Relaxed structures from a DFT study of Cd on Ta's site at the top of the slip by 1/2[1-11] on (110) in Ta (Im-3m)

They can include metastable forms and reference structures, such as a clean host or a free molecule. Learned potentials proposed many of the starting structures, and made any amorphous part.

A guest at one site (CdTa107), relaxed in r2SCAN with the slip held:
108
Lattice="7.6326 -5.3971 0 1.9081 10.7941 0 -1.4311 0 21.1746" pbc="T T T"
Ta 5.723 -4.044 1.09
Ta 1.91 -1.353 1.089
Ta 4.771 -1.351 1.096
Ta 7.629 -1.348 1.094
Ta 3.819 1.344 1.088
Ta 6.68 1.35 1.089
Ta 0.954 1.35 1.077
Ta 2.861 4.048 1.091
Ta 5.721 4.049 1.086
Ta 8.587 4.052 1.077
Ta 1.911 6.748 1.094
Ta 4.77 6.744 1.097
Ta 3.818 -2.701 3.422
Ta 6.684 -2.704 3.445
Ta 0.001 -0.001 3.41
Ta 2.862 -0.004 3.435
Ta 5.726 -0.004 3.441
Ta 1.92 2.715 3.402
Ta 4.769 2.699 3.425
Ta 7.617 2.685 3.401
Ta 0.953 5.399 3.435
Ta 3.814 5.401 3.442
Ta 6.681 5.398 3.434
Ta 2.861 8.101 3.442
Ta 5.719 -4.038 5.746
Ta 1.917 -1.36 5.743
Ta 0.994 1.38 5.659
Ta 2.855 4.04 5.749
Ta 8.547 4.019 5.66
Ta 5.718 4.052 5.75
Ta 4.771 -1.357 5.769
Ta 7.63 -1.355 5.77
Ta 3.823 1.344 5.751
Ta 6.682 1.358 5.751
Ta 1.91 6.753 5.768
Ta 4.77 6.751 5.769
Cd 0.004 -0.005 8.002
Ta 3.816 -2.699 8.128
Ta 6.681 -2.637 8.124
Ta 2.932 -0.016 8.083
Ta 5.73 0.028 8.122
Ta 1.912 2.675 8.09
Ta 4.771 2.699 8.092
Ta 7.629 2.728 8.089
Ta 0.952 5.4 8.118
Ta 3.808 5.371 8.122
Ta 6.609 5.412 8.084
Ta 2.86 8.029 8.116
Ta 5.256 -2.73 10.6
Ta 1.435 0.041 10.575
Ta 4.282 -0.01 10.596
Ta 7.151 -0.017 10.599
Ta 0.488 2.734 10.608
Ta 3.341 2.709 10.583
Ta 6.206 2.684 10.582
Ta 2.392 5.405 10.599
Ta 5.259 5.407 10.594
Ta 8.098 5.365 10.577
Ta 1.423 8.056 10.603
Ta 4.281 8.135 10.596
Ta 6.199 -1.356 12.943
Ta 3.339 -1.35 12.942
Ta -0.487 1.339 12.92
Ta 2.382 1.347 12.925
Ta 5.243 1.35 12.929
Ta 4.299 4.05 12.928
Ta 7.158 4.05 12.923
Ta 1.431 4.05 12.939
Ta 0.478 6.744 12.939
Ta 6.204 6.745 12.943
Ta 3.339 6.755 12.941
Ta 2.394 9.454 12.92
Ta 0.477 2.693 15.246
Ta 3.343 2.699 15.248
Ta 6.201 2.699 15.245
Ta 8.112 5.398 15.249
Ta 1.432 8.099 15.247
Ta 5.248 -2.702 15.253
Ta 1.43 0 15.251
Ta 4.295 -0.001 15.251
Ta 7.157 -0.003 15.255
Ta 2.384 5.399 15.253
Ta 5.245 5.398 15.251
Ta 4.289 8.1 15.253
Ta 3.342 -1.349 17.592
Ta 6.203 -1.35 17.595
Ta -0.473 1.349 17.589
Ta 2.389 1.352 17.59
Ta 5.25 1.35 17.592
Ta 1.429 4.048 17.594
Ta 4.289 4.047 17.591
Ta 7.151 4.046 17.587
Ta 0.474 6.745 17.595
Ta 3.337 6.748 17.594
Ta 6.202 6.745 17.591
Ta 2.384 9.444 17.588
Ta 5.249 -2.699 19.93
Ta 1.43 0 19.923
Ta 4.294 -0.002 19.935
Ta 7.156 0.001 19.926
Ta 0.478 2.698 19.924
Ta 3.34 2.698 19.924
Ta 6.201 2.699 19.922
Ta 2.383 5.398 19.934
Ta 5.247 5.397 19.925
Ta 8.108 5.397 19.921
Ta 1.432 8.097 19.927
Ta 4.293 8.096 19.932

A guest at one site (CdTa107), relaxed in r2SCAN with the slip held:
108
Lattice="7.6326 -5.3971 0 1.9081 10.7941 0 -1.4311 0 21.1746" pbc="T T T"
Ta 5.729 -4.046 1.098
Ta 4.767 -1.35 1.065
Ta 7.633 -1.351 1.097
Ta 1.907 -1.347 1.101
Ta 3.811 1.348 1.096
Ta 0.955 1.35 1.088
Ta 6.68 1.351 1.09
Ta 5.725 4.049 1.091
Ta 8.579 4.035 1.068
Ta 2.872 4.06 1.069
Ta 1.909 6.745 1.09
Ta 4.77 6.745 1.093
Ta 3.818 -2.7 3.44
Ta 6.678 -2.696 3.415
Ta -0.025 -0.042 3.353
Ta 2.866 -0.003 3.415
Ta 5.721 0.002 3.438
Ta 1.935 2.738 3.353
Ta 4.769 2.697 3.432
Ta 7.638 2.708 3.432
Ta 0.947 5.396 3.434
Ta 3.809 5.389 3.431
Ta 6.68 5.402 3.434
Ta 2.866 8.095 3.435
Ta 5.66 -4.046 5.748
Ta 4.77 -1.349 5.748
Ta 3.88 1.349 5.745
Cd 0.954 1.351 5.747
Ta 1.934 -1.403 5.752
Ta 7.604 -1.297 5.753
Ta 6.682 1.353 5.754
Ta 2.866 4.05 5.759
Ta 5.726 4.048 5.755
Ta 8.584 4.045 5.76
Ta 1.909 6.746 5.751
Ta 4.767 6.741 5.755
Ta 3.821 -2.682 8.086
Ta 6.676 -2.702 8.113
Ta -0.028 -0.062 8.146
Ta 2.862 0.002 8.109
Ta 5.726 -0.015 8.084
Ta 4.763 2.683 8.103
Ta 7.639 2.713 8.098
Ta 1.933 2.759 8.148
Ta 0.948 5.406 8.098
Ta 3.811 5.383 8.1
Ta 6.68 5.409 8.104
Ta 2.872 8.091 8.096
Ta 5.247 -2.698 10.584
Ta 1.426 -0.005 10.582
Ta 4.296 0.002 10.578
Ta 7.153 0 10.58
Ta 0.479 2.701 10.587
Ta 3.348 2.694 10.608
Ta 6.209 2.703 10.577
Ta 2.381 5.385 10.585
Ta 5.241 5.396 10.582
Ta 8.097 5.401 10.607
Ta 1.439 8.102 10.583
Ta 4.298 8.097 10.58
Ta 3.341 -1.351 12.929
Ta 6.201 -1.345 12.929
Ta 2.382 1.341 12.94
Ta -0.474 1.356 12.939
Ta 5.244 1.353 12.925
Ta 1.431 4.044 12.933
Ta 7.156 4.042 12.938
Ta 4.29 4.053 12.941
Ta 0.48 6.746 12.928
Ta 3.338 6.746 12.93
Ta 6.205 6.746 12.928
Ta 2.385 9.446 12.934
Ta 5.246 -2.696 15.245
Ta 1.43 -0.003 15.25
Ta 4.292 0.001 15.246
Ta 7.157 0.004 15.246
Ta 5.246 5.397 15.25
Ta 8.109 5.397 15.249
Ta 4.293 8.095 15.246
Ta 0.477 2.7 15.253
Ta 3.342 2.7 15.252
Ta 6.203 2.698 15.253
Ta 2.385 5.396 15.254
Ta 1.431 8.092 15.25
Ta 3.338 -1.349 17.59
Ta 6.204 -1.35 17.589
Ta -0.48 1.349 17.59
Ta 2.384 1.349 17.588
Ta 5.25 1.348 17.595
Ta 1.434 4.047 17.591
Ta 4.294 4.049 17.588
Ta 7.155 4.048 17.588
Ta 0.479 6.745 17.586
Ta 3.339 6.748 17.594
Ta 6.2 6.748 17.588
Ta 2.382 9.444 17.592
Ta 5.245 -2.696 19.928
Ta 1.434 -0.003 19.929
Ta 4.294 0 19.928
Ta 7.151 -0.003 19.926
Ta 0.478 2.693 19.918
Ta 3.342 2.696 19.927
Ta 6.202 2.699 19.924
Ta 2.385 5.395 19.926
Ta 5.247 5.402 19.927
Ta 8.11 5.401 19.918
Ta 1.433 8.098 19.93
Ta 4.292 8.098 19.929

A guest at one site (CdTa107), relaxed in r2SCAN with the slip held:
108
Lattice="7.6326 -5.3971 0 1.9081 10.7941 0 -1.4311 0 21.1746" pbc="T T T"
Ta 0.984 1.391 1.019
Ta 8.559 4.007 1.018
Ta 5.723 -4.044 1.08
Ta 1.912 -1.355 1.08
Ta 4.767 -1.351 1.094
Ta 7.625 -1.35 1.09
Ta 3.813 1.344 1.09
Ta 6.685 1.358 1.087
Ta 2.855 4.04 1.087
Ta 5.727 4.055 1.092
Ta 1.914 6.747 1.09
Ta 4.773 6.747 1.095
Ta 3.816 -2.698 3.426
Ta 6.66 -2.629 3.431
Cd 0 -0.002 3.414
Ta 2.93 0.002 3.427
Ta 5.728 0.011 3.433
Ta 1.917 2.711 3.43
Ta 4.771 2.698 3.434
Ta 7.623 2.687 3.432
Ta 0.954 5.397 3.434
Ta 3.812 5.386 3.431
Ta 6.61 5.395 3.431
Ta 2.882 8.027 3.431
Ta 4.773 -1.352 5.741
Ta 4.769 6.749 5.741
Ta 5.717 -4.043 5.755
Ta 1.914 -1.354 5.758
Ta 7.632 -1.355 5.754
Ta 3.816 1.341 5.754
Ta 0.98 1.38 5.809
Ta 6.685 1.355 5.757
Ta 2.856 4.042 5.756
Ta 8.558 4.017 5.812
Ta 5.725 4.054 5.755
Ta 1.91 6.753 5.755
Ta 3.818 -2.701 8.115
Ta 6.682 -2.705 8.094
Ta 0.001 0.001 8.1
Ta 2.862 -0.016 8.09
Ta 5.727 0 8.1
Ta 1.917 2.692 8.118
Ta 4.769 2.696 8.103
Ta 7.621 2.708 8.12
Ta 0.954 5.398 8.1
Ta 3.814 5.396 8.099
Ta 6.681 5.412 8.088
Ta 2.859 8.103 8.097
Ta 5.25 -2.7 10.581
Ta 1.427 0.003 10.583
Ta 4.289 0.003 10.579
Ta 7.155 -0.002 10.587
Ta 0.473 2.7 10.585
Ta 3.34 2.707 10.591
Ta 6.2 2.691 10.591
Ta 2.386 5.4 10.586
Ta 5.251 5.394 10.577
Ta 8.114 5.392 10.58
Ta 1.436 8.093 10.588
Ta 4.292 8.097 10.582
Ta 3.341 -1.348 12.93
Ta 6.201 -1.349 12.933
Ta -0.477 1.348 12.93
Ta 5.249 1.35 12.935
Ta 2.387 1.35 12.933
Ta 1.43 4.046 12.935
Ta 4.291 4.049 12.931
Ta 7.154 4.048 12.932
Ta 0.477 6.744 12.935
Ta 3.34 6.746 12.932
Ta 6.199 6.745 12.928
Ta 2.387 9.446 12.929
Ta 5.249 -2.699 15.248
Ta 1.431 0.001 15.245
Ta 7.158 0.001 15.246
Ta 0.478 2.697 15.247
Ta 3.339 2.698 15.246
Ta 6.202 2.699 15.247
Ta 5.245 5.397 15.244
Ta 8.106 5.398 15.247
Ta 1.43 8.096 15.247
Ta 4.293 8.096 15.247
Ta 4.296 -0.001 15.25
Ta 2.385 5.396 15.252
Ta 3.341 -1.351 17.591
Ta 6.199 -1.352 17.592
Ta -0.479 1.344 17.583
Ta 2.387 1.345 17.591
Ta 5.249 1.35 17.588
Ta 1.431 4.046 17.589
Ta 4.291 4.052 17.59
Ta 7.156 4.053 17.583
Ta 0.48 6.749 17.592
Ta 6.199 6.749 17.589
Ta 3.339 6.75 17.591
Ta 2.387 9.443 17.589
Ta 5.247 -2.702 19.937
Ta 1.427 -0.005 19.935
Ta 4.293 0.002 19.928
Ta 7.154 0.001 19.928
Ta 0.486 2.709 19.907
Ta 3.338 2.698 19.927
Ta 6.193 2.689 19.907
Ta 2.384 5.395 19.929
Ta 5.253 5.4 19.936
Ta 8.11 5.397 19.929
Ta 1.433 8.101 19.937
Ta 4.294 8.093 19.907

A guest at one site (CdTa107), relaxed in r2SCAN with the slip held:
108
Lattice="7.6326 -5.3971 0 1.9081 10.7941 0 -1.4311 0 21.1746" pbc="T T T"
Ta 5.653 -4.046 1.09
Ta 1.934 -1.42 1.088
Ta 4.77 -1.349 1.093
Ta 7.606 -1.28 1.089
Cd 0.953 1.35 1.092
Ta 3.888 1.349 1.087
Ta 6.686 1.362 1.091
Ta 5.725 4.048 1.089
Ta 8.583 4.039 1.088
Ta 2.867 4.056 1.088
Ta 1.907 6.745 1.089
Ta 4.763 6.733 1.091
Ta 3.818 -2.698 3.428
Ta 6.673 -2.695 3.444
Ta 2.865 -0.004 3.441
Ta 5.722 0 3.426
Ta 4.769 2.694 3.429
Ta 7.64 2.707 3.432
Ta 0.948 5.397 3.43
Ta 3.811 5.39 3.432
Ta 6.681 5.401 3.431
Ta 2.868 8.095 3.43
Ta -0.027 -0.039 3.496
Ta 1.934 2.736 3.497
Ta 5.729 -4.047 5.745
Ta 7.631 -1.355 5.746
Ta 1.909 -1.344 5.746
Ta 0.953 1.35 5.75
Ta 3.812 1.351 5.743
Ta 6.678 1.35 5.748
Ta 1.908 6.745 5.75
Ta 4.772 6.744 5.749
Ta 4.769 -1.348 5.771
Ta 5.726 4.048 5.751
Ta 8.581 4.035 5.773
Ta 2.868 4.059 5.772
Ta 3.815 -2.698 8.099
Ta 6.679 -2.7 8.1
Ta 0.006 0.001 8.104
Ta 2.865 0.003 8.097
Ta 5.722 -0.003 8.099
Ta 1.907 2.699 8.105
Ta 4.769 2.699 8.098
Ta 7.631 2.699 8.102
Ta 0.948 5.396 8.098
Ta 3.816 5.397 8.103
Ta 6.682 5.396 8.097
Ta 2.864 8.096 8.097
Ta 5.246 -2.699 10.581
Ta 1.432 0 10.583
Ta 4.293 -0.001 10.583
Ta 7.157 0 10.581
Ta 0.477 2.698 10.585
Ta 3.344 2.699 10.584
Ta 6.202 2.7 10.585
Ta 2.385 5.396 10.586
Ta 5.246 5.397 10.582
Ta 8.108 5.399 10.585
Ta 1.43 8.094 10.586
Ta 4.291 8.096 10.579
Ta 3.338 -1.35 12.929
Ta 6.205 -1.35 12.931
Ta 2.386 1.348 12.93
Ta 5.25 1.347 12.933
Ta -0.478 1.35 12.932
Ta 1.435 4.047 12.929
Ta 4.294 4.048 12.926
Ta 7.154 4.047 12.927
Ta 0.477 6.744 12.926
Ta 3.336 6.749 12.931
Ta 6.2 6.748 12.929
Ta 2.381 9.447 12.93
Ta 5.244 -2.697 15.249
Ta 1.432 -0.003 15.249
Ta 4.294 -0.001 15.247
Ta 7.154 -0.001 15.249
Ta 0.477 2.695 15.242
Ta 3.342 2.697 15.248
Ta 6.203 2.698 15.245
Ta 2.386 5.397 15.247
Ta 5.246 5.4 15.247
Ta 8.109 5.4 15.242
Ta 1.433 8.097 15.249
Ta 4.292 8.097 15.248
Ta 6.201 -1.351 17.599
Ta 3.339 -1.35 17.567
Ta -0.476 1.349 17.592
Ta 2.381 1.348 17.598
Ta 5.245 1.351 17.592
Ta 4.293 4.049 17.591
Ta 7.15 4.039 17.571
Ta 1.437 4.056 17.571
Ta 0.476 6.746 17.59
Ta 3.34 6.745 17.592
Ta 6.206 6.747 17.598
Ta 2.387 9.448 17.598
Ta 5.241 -2.692 19.916
Ta 1.442 -0.007 19.915
Ta 4.292 -0.001 19.934
Ta 7.148 -0.001 19.927
Ta 0.502 2.734 19.859
Ta 3.336 2.694 19.927
Ta 6.207 2.709 19.924
Ta 2.377 5.388 19.923
Ta 5.25 5.402 19.928
Ta 8.086 5.361 19.858
Ta 1.436 8.098 19.927
Ta 4.295 8.094 19.936

A guest at one site (CdTa107), relaxed in r2SCAN with the slip held:
108
Lattice="7.6326 -5.3971 0 1.9081 10.7941 0 -1.4311 0 21.1746" pbc="T T T"
Ta 5.729 -4.046 1.087
Ta 4.775 -1.356 1.101
Ta 7.631 -1.351 1.084
Ta 6.675 1.341 1.09
Ta 0.947 1.358 1.1
Ta 2.858 4.047 1.089
Ta 5.717 4.035 1.094
Ta 8.588 4.053 1.092
Ta 4.777 6.749 1.091
Ta 1.916 6.758 1.094
Ta 3.843 1.386 1.16
Ta 3.788 9.408 1.158
Ta 3.819 -2.695 3.425
Ta 0.003 0.005 3.424
Ta 2.862 -0.001 3.43
Ta 5.72 -0.005 3.424
Ta 1.906 2.695 3.425
Ta 7.632 2.697 3.435
Ta 0.954 5.4 3.43
Ta 3.817 5.398 3.433
Ta 6.678 5.394 3.432
Ta 2.856 8.087 3.45
Ta 6.681 -2.699 3.456
Ta 4.775 2.709 3.451
Ta 4.774 -1.352 5.749
Ta 7.635 -1.351 5.75
Ta 0.95 1.352 5.75
Ta 2.861 4.046 5.75
Ta 5.722 -4.049 5.751
Ta 1.909 -1.343 5.757
Ta 3.815 1.345 5.758
Ta 6.68 1.343 5.752
Ta 5.723 4.045 5.754
Ta 8.583 4.052 5.752
Ta 1.909 6.75 5.753
Ta 4.774 6.751 5.75
Ta 3.815 -2.698 8.098
Ta 6.68 -2.7 8.098
Ta -0.001 0.003 8.099
Ta 2.865 0.003 8.1
Ta 5.728 -0.002 8.099
Ta 1.909 2.7 8.1
Ta 4.768 2.693 8.101
Ta 7.632 2.696 8.101
Ta 0.958 5.396 8.095
Ta 3.815 5.398 8.102
Ta 6.674 5.394 8.097
Ta 2.861 8.102 8.099
Ta 5.246 -2.697 10.582
Ta 1.429 -0.003 10.58
Ta 4.295 -0.003 10.581
Ta 7.16 0.003 10.583
Ta 0.478 2.698 10.582
Ta 3.341 2.692 10.581
Ta 6.202 2.701 10.579
Ta 2.386 5.396 10.578
Ta 5.243 5.398 10.585
Ta 8.106 5.399 10.581
Ta 1.434 8.101 10.579
Ta 4.293 8.094 10.58
Ta 3.343 -1.352 12.93
Ta 6.204 -1.348 12.929
Ta 2.385 1.343 12.923
Ta 5.251 1.345 12.928
Ta -0.481 1.352 12.931
Ta 1.427 4.043 12.93
Ta 4.292 4.044 12.927
Ta 7.154 4.054 12.929
Ta 0.478 6.749 12.926
Ta 3.341 6.748 12.93
Ta 6.199 6.748 12.93
Ta 2.387 9.449 12.922
Ta 5.245 -2.698 15.224
Ta 1.432 0.001 15.25
Ta 7.156 0.003 15.248
Ta 3.346 2.707 15.23
Ta 6.202 2.7 15.245
Ta 2.385 5.396 15.247
Ta 1.426 8.086 15.229
Ta 4.29 -0.005 15.256
Ta 0.475 2.695 15.255
Ta 5.247 5.394 15.25
Ta 8.114 5.402 15.256
Ta 4.295 8.099 15.255
Ta 2.414 1.386 17.522
Ta 2.358 9.408 17.52
Ta 3.346 -1.358 17.58
Ta 6.197 -1.351 17.593
Ta 5.246 1.344 17.589
Ta -0.482 1.356 17.579
Ta 1.424 4.045 17.59
Ta 4.285 4.036 17.587
Ta 7.159 4.056 17.59
Ta 3.343 6.748 17.591
Ta 6.203 6.748 17.596
Ta 0.484 6.759 17.587
Ta 5.247 -2.699 19.927
Cd 1.431 0 19.927
Ta 4.368 -0.001 19.926
Ta 7.164 0.014 19.925
Ta 3.342 2.703 19.927
Ta 6.201 2.699 19.927
Ta 0.449 2.772 19.927
Ta 2.385 5.397 19.927
Ta 5.239 5.383 19.929
Ta 8.035 5.398 19.929
Ta 4.321 8.022 19.928
Ta 1.428 8.091 19.928
